Relaxed crystal structures

LiNi3O4 (Pm-3m), relaxed in r2SCAN+U:
{"group": "Pm-3m", "cell": {"a": 4.101}, "sites": [["Li", "1a", 0, 0, 0], ["Ni", "3c", 0, 0.5, 0.5], ["O", "1b", 0.5, 0.5, 0.5], ["O", "3d", 0.5, 0, 0]]}

Li2Ni3O5 (C2/m), relaxed in r2SCAN+U:
{"group": "I2/m", "cell": {"a": 6.354, "b": 4.052, "c": 6.539, "beta": 90.16}, "sites": [["Li", "4i", 0.2028, 0, 0.3908], ["Ni", "2a", 0, 0, 0], ["Ni", "4i", 0.407, 0, 0.8009], ["O", "2b", 0, 0.5, 0], ["O", "4i", 0.7024, 0, 0.9172], ["O", "4i", 0.9038, 0, 0.2746]]}
